Relaxed structures: Hg0.125Zn0.8125Mg0.0625Te/Al0.75Ga0.25Sb on GaSb(110)

Each layer is strained to the substrate's lattice, and an alloy is one quasirandom cell.

A superlattice of the two layers (Al24Ga8Hg4Mg2Sb32Te32Zn26), relaxed in r2SCAN:
128
Lattice="8.6394 0 0 0 12.218 0 0 0 35.0346" pbc="T T T"
Hg 0.015 0.1 0.93
Te 6.477 4.549 1.131
Zn 0.004 6.122 1.051
Zn 4.312 6.12 1.051
Te 2.232 10.569 1.123
Te 6.4 10.583 1.133
Zn 4.3 12.209 1.055
Te 2.158 4.547 1.153
Te 4.301 1.437 3.293
Zn 2.163 2.976 3.31
Zn 6.448 2.969 3.283
Te 0.008 7.549 3.292
Te 4.31 7.538 3.294
Zn 6.473 9.044 3.28
Zn 2.165 9.055 3.279
Te 8.635 1.516 3.382
Te 6.467 4.603 5.338
Te 6.479 10.658 5.37
Zn 0.034 12.116 5.444
Zn 4.286 12.124 5.448
Te 2.174 4.484 5.472
Zn 0.038 6.029 5.455
Zn 4.284 6.041 5.454
Te 2.16 10.552 5.457
Te 0.095 1.42 7.577
Hg 6.442 3.009 7.633
Zn 2.168 9.032 7.636
Mg 6.473 9.07 7.62
Te 4.212 1.326 7.676
Zn 2.18 2.991 7.661
Te 4.263 7.448 7.672
Te 0.059 7.463 7.674
Te 2.157 4.459 9.871
Zn 0.031 6.022 9.895
Zn 4.285 6.021 9.901
Te 2.254 10.461 9.863
Te 6.373 10.55 9.925
Hg 0.029 12.145 9.937
Zn 4.284 12.122 9.901
Te 6.476 4.564 9.962
Te 4.293 1.446 12.049
Zn 2.168 3 12.068
Zn 6.433 2.994 12.073
Te 0.009 7.547 12.061
Te 4.304 7.519 12.088
Zn 2.168 9.044 12.069
Zn 6.465 9.038 12.063
Te 8.63 1.547 12.206
Te 6.479 10.65 14.146
Te 6.47 4.559 14.179
Zn 0.029 5.994 14.206
Zn 4.29 6.001 14.241
Te 2.158 10.564 14.224
Zn 0.028 12.112 14.249
Zn 4.29 12.115 14.195
Te 2.166 4.463 14.257
Te 0.078 1.393 16.434
Te 4.244 1.39 16.399
Te 0.077 7.519 16.401
Te 4.248 7.534 16.418
Zn 2.163 3.03 16.502
Mg 6.487 9.147 16.45
Zn 2.158 9.185 16.508
Hg 6.478 3.139 16.63
Sb 2.167 4.564 18.613
Sb 2.163 10.684 18.638
Al 0.023 0.016 18.703
Al 4.304 0.016 18.69
Al 0.065 6.158 18.701
Al 4.265 6.159 18.703
Sb 6.484 10.759 18.671
Sb 6.483 4.741 18.796
Sb 0.016 1.616 20.83
Sb 4.312 1.605 20.837
Al 6.481 3.138 20.901
Al 2.167 3.161 20.861
Sb 0.012 7.73 20.854
Sb 4.316 7.726 20.853
Al 2.168 9.267 20.878
Al 6.48 9.27 20.853
Al 0 0.098 23.018
Ga 4.326 0.091 23.025
Sb 2.164 4.684 23.038
Ga 0.003 6.207 23.029
Ga 4.323 6.205 23.025
Sb 6.478 10.775 23.045
Sb 6.483 4.678 23.067
Sb 2.169 10.785 23.057
Sb 0.003 1.622 25.194
Sb 4.325 1.608 25.203
Al 2.168 3.155 25.215
Al 6.48 3.155 25.239
Sb 0.012 7.722 25.206
Sb 4.321 7.717 25.2
Ga 2.171 9.25 25.215
Al 6.482 9.257 25.223
Al 0.007 0.089 27.362
Al 4.32 0.087 27.394
Sb 2.167 4.659 27.412
Sb 6.481 4.667 27.422
Al 0.009 6.205 27.403
Al 4.32 6.205 27.392
Sb 2.162 10.76 27.396
Sb 6.485 10.77 27.41
Sb 0.007 1.598 29.548
Sb 4.32 1.593 29.597
Al 2.164 3.142 29.601
Al 6.482 3.138 29.601
Sb 0.003 7.717 29.6
Sb 4.323 7.735 29.568
Al 2.16 9.262 29.602
Al 6.486 9.264 29.607
Al 0.003 0.086 31.73
Ga 4.319 6.225 31.731
Ga 4.319 0.1 31.79
Sb 2.172 4.696 31.766
Sb 6.468 4.696 31.761
Ga 0.001 6.213 31.783
Sb 2.172 10.771 31.803
Sb 6.471 10.778 31.799
Sb 8.637 1.714 33.806
Al 2.208 3.14 33.919
Al 6.426 3.141 33.91
Ga 2.181 9.133 33.889
Al 6.464 9.179 33.925
Sb 4.318 1.548 34.001
Sb 4.327 7.623 33.961
Sb 8.638 7.662 33.989
